Relaxed point defects in Sc6SbO12 (R-3)

Each is one defect in a periodic cell, named by the atoms that it adds and removes. Nearby atoms may have rearranged, and its site needn't be the most stable one. Unless it was free, the lattice is the bulk crystal's, which may come from another functional.

One O vacancy (O47Sb4Sc24, net moment 1.1 μB), relaxed in r2SCAN:
75
Lattice="4.6396 8.036 0 -13.9188 -8.036 0 -23.1981 -13.3934 11.6116" pbc="T T T"
Sb -9.277 -0.002 0.012
Sc -6.809 -2.329 0.163
Sc -3.275 -0.985 0.199
Sc 0.811 3.316 0.194
O -5.366 -0.92 0.545
O -1.115 3.891 0.534
O 1.887 5.099 0.599
O -8.639 -1.563 1.024
O -12.903 -6.7 1.056
O -1.638 0.188 1.092
O -9.814 -3.809 1.864
O -5.669 1.407 1.912
O -2.768 2.355 2.035
O -6.53 -2.412 2.346
O -17.445 -9.247 2.408
O -13.208 -4.531 2.455
Sc -15.261 -4.227 2.673
Sc -11.719 -3.05 2.731
Sc -5.462 -0.648 2.699
Sb -4.526 2.701 2.929
Sc -12.226 -6.282 3
Sc -16.199 -7.855 3.054
Sc -8.467 -1.996 3.106
O -10.428 -1.545 3.438
O -7.395 -0.2 3.401
O -17.971 -6.971 3.931
O -10.838 -5.02 3.926
O -8.157 -3.985 3.94
O -14.869 -4.113 4.733
O -19.275 -9.213 4.754
O -12.235 -2.923 4.794
O -15.657 -7.628 5.107
O -12.842 -6.418 5.063
O -8.534 -1.695 5.271
Sc -21.065 -8.277 5.555
Sc -10.62 -1.665 5.607
Sc -14.653 -5.906 5.831
Sb -13.914 -2.678 5.789
Sc -21.89 -11.62 6.032
Sc -17.723 -7.311 6.015
Sc -11.442 -4.996 5.982
O -23.963 -11.596 6.347
O -19.69 -6.835 6.285
O -16.674 -5.539 6.373
O -20.211 -10.548 6.841
O -17.483 -9.327 6.753
O -13.297 -4.25 6.839
O -21.544 -8.195 7.632
O -24.244 -9.316 7.675
O -14.53 -6.423 7.768
O -25.071 -13.158 8.16
O -22.076 -11.882 8.199
O -17.813 -7.073 8.167
Sc -24.024 -11.347 8.51
Sc -19.906 -7.067 8.496
Sc -16.401 -5.65 8.572
Sb -23.179 -8.036 8.73
Sc -26.99 -12.739 8.941
Sc -20.69 -10.442 8.927
Sc -17.212 -8.975 8.886
O -25.951 -10.914 9.244
O -19.307 -8.972 9.227
O -15.023 -4.198 9.279
O -29.511 -15.826 9.727
O -22.544 -9.611 9.72
O -26.776 -14.752 9.761
O -30.787 -13.623 10.619
O -23.833 -11.818 10.616
O -19.605 -6.681 10.594
O -34.351 -18.535 11.087
O -31.342 -17.233 11.076
O -27.032 -12.442 11.118
Sc -33.295 -16.728 11.409
Sc -29.127 -12.431 11.409
Sc -25.643 -10.98 11.406
